Relaxed structures: CaTiO3/CaHf0.5Ti0.5O3 on LaGaO3(001)

Each layer is strained to the substrate's lattice, and an alloy is one ordered cell. In a superlattice, the layers' middles were held while the interfaces relaxed.

Bulk CaTiO3, strained in its (001) plane, started from a⁻a⁻c⁺ tilts (CaTiO3), relaxed in r2SCAN:
{"group": "Pnma", "cell": {"a": 5.509, "b": 7.538, "c": 5.509}, "sites": [["Ca", "4c", 0.0382, 0.75, 0.4925], ["O", "4c", 0.0188, 0.25, 0.079], ["O", "8d", 0.2154, 0.0411, 0.7158], ["Ti", "4a", 0, 0, 0]]}

Bulk CaTiO3, strained in its (001) plane, started from a⁻a⁻c⁻ tilts (CaTiO3), relaxed in r2SCAN:
{"group": "C2/c", "cell": {"a": 9.336, "b": 5.509, "c": 5.509, "beta": 126.15}, "sites": [["Ca", "4e", 0, 0.2617, 0.75], ["O", "4e", 0, 0.1658, 0.25], ["O", "8f", 0.205, 0.4996, 0.2045], ["Ti", "4d", 0.25, 0.25, 0.5]]}

A superlattice of the two layers (24 Ca, 6 Hf, 72 O and 18 Ti atoms), relaxed in r2SCAN:
120
Lattice="5.509 0 0 0 5.509 0 -0.098 0 45.991" pbc="T T T"
Ti 2.741 2.766 0.033
Hf 0.008 0.001 0.052
O 3.843 1.176 0.394
O 4.34 3.855 0.409
O 2.24 2.909 1.922
O 0.501 0.157 2.044
Ca 5.442 2.519 1.988
Ca 2.804 5.275 1.957
O 3.909 1.101 3.548
O 4.404 3.922 3.55
Ti 5.491 0.004 3.931
Hf 2.735 2.759 3.925
O 1.066 1.595 4.305
O 1.56 4.413 4.306
O 4.976 5.361 5.817
Ca 2.675 0.242 5.884
O 3.231 2.606 5.926
Ca 0.024 2.995 5.862
O 1.135 1.661 7.443
O 1.638 4.35 7.444
Hf 5.473 0 7.816
Ti 2.719 2.755 7.816
O 3.8 1.159 8.188
O 4.303 3.848 8.189
O 2.212 2.903 9.715
O 0.453 0.149 9.824
Ca 5.413 2.516 9.782
Ca 2.761 5.271 9.758
O 3.871 1.093 11.351
O 4.375 3.914 11.352
Ti 5.456 0 11.724
Hf 2.701 2.755 11.724
O 1.027 1.595 12.096
O 1.531 4.416 12.097
O 4.949 5.36 13.623
Ca 2.641 0.238 13.69
O 3.19 2.606 13.732
Ca -0.011 2.993 13.666
O 1.101 1.659 15.254
O 1.6 4.349 15.255
Hf 5.437 0.002 15.633
Ti 2.681 2.757 15.627
O 3.765 1.163 16.006
O 4.265 3.851 16.008
O 2.168 2.908 17.523
O 0.416 0.151 17.643
Ca 5.367 2.521 17.609
Ca 2.729 5.274 17.578
O 3.83 1.097 19.167
O 4.329 3.928 19.181
Ti 5.43 0.008 19.541
Hf 2.653 2.753 19.522
O 0.966 1.618 19.903
O 1.499 4.433 19.908
Ca 2.609 0.231 21.541
O 3.132 2.597 21.52
Ca 5.454 3.019 21.523
O 4.95 5.373 21.472
O 1.048 1.544 23.056
O 1.491 4.294 23.057
Ti 5.384 0.097 23.348
Ti 2.687 2.84 23.381
O 3.831 1.128 23.692
O 4.218 3.89 23.693
O 0.322 0.084 25.261
Ca 5.41 2.567 25.28
O 2.213 2.838 25.264
Ca 2.7 5.3 25.282
O 3.803 1.176 26.845
O 4.2 3.912 26.835
Ti 2.761 2.733 27.125
Ti 0.004 0.022 27.163
O 1.042 1.571 27.457
O 1.452 4.343 27.457
Ca 2.642 0.205 29.042
O 3.081 2.649 29.033
Ca -0.039 2.98 29.044
O 4.968 5.392 29.034
O 1.091 1.568 30.606
O 1.468 4.322 30.606
Ti 5.411 0 30.916
Ti 2.656 2.755 30.916
O 3.845 1.187 31.226
O 4.222 3.941 31.226
O 0.337 0.104 32.8
Ca 5.37 2.544 32.8
O 2.221 2.858 32.8
Ca 2.698 5.298 32.8
O 3.845 1.187 34.375
O 4.222 3.941 34.375
Ti 5.411 0 34.685
Ti 2.656 2.755 34.685
O 1.091 1.568 34.995
O 1.468 4.322 34.995
Ca 2.615 0.211 36.569
O 3.092 2.651 36.569
Ca -0.057 2.965 36.569
O 4.976 5.405 36.569
O 1.052 1.566 38.138
O 1.448 4.336 38.139
Ti -0.004 0.019 38.423
Ti 2.755 2.738 38.479
O 3.813 1.181 38.756
O 4.201 3.92 38.757
O 0.333 0.081 40.324
Ca 5.415 2.57 40.302
O 2.217 2.844 40.331
Ca 2.704 5.303 40.315
O 3.848 1.144 41.895
O 4.232 3.886 41.879
Ti 5.396 0.095 42.204
Ti 2.698 2.85 42.229
O 1.066 1.542 42.525
O 1.508 4.302 42.526
Ca -0.043 2.993 44.035
Ca 2.62 0.266 44.05
O 3.125 2.622 44.103
O 4.932 5.347 44.053
O 1.065 1.678 45.655
O 1.595 4.374 45.661
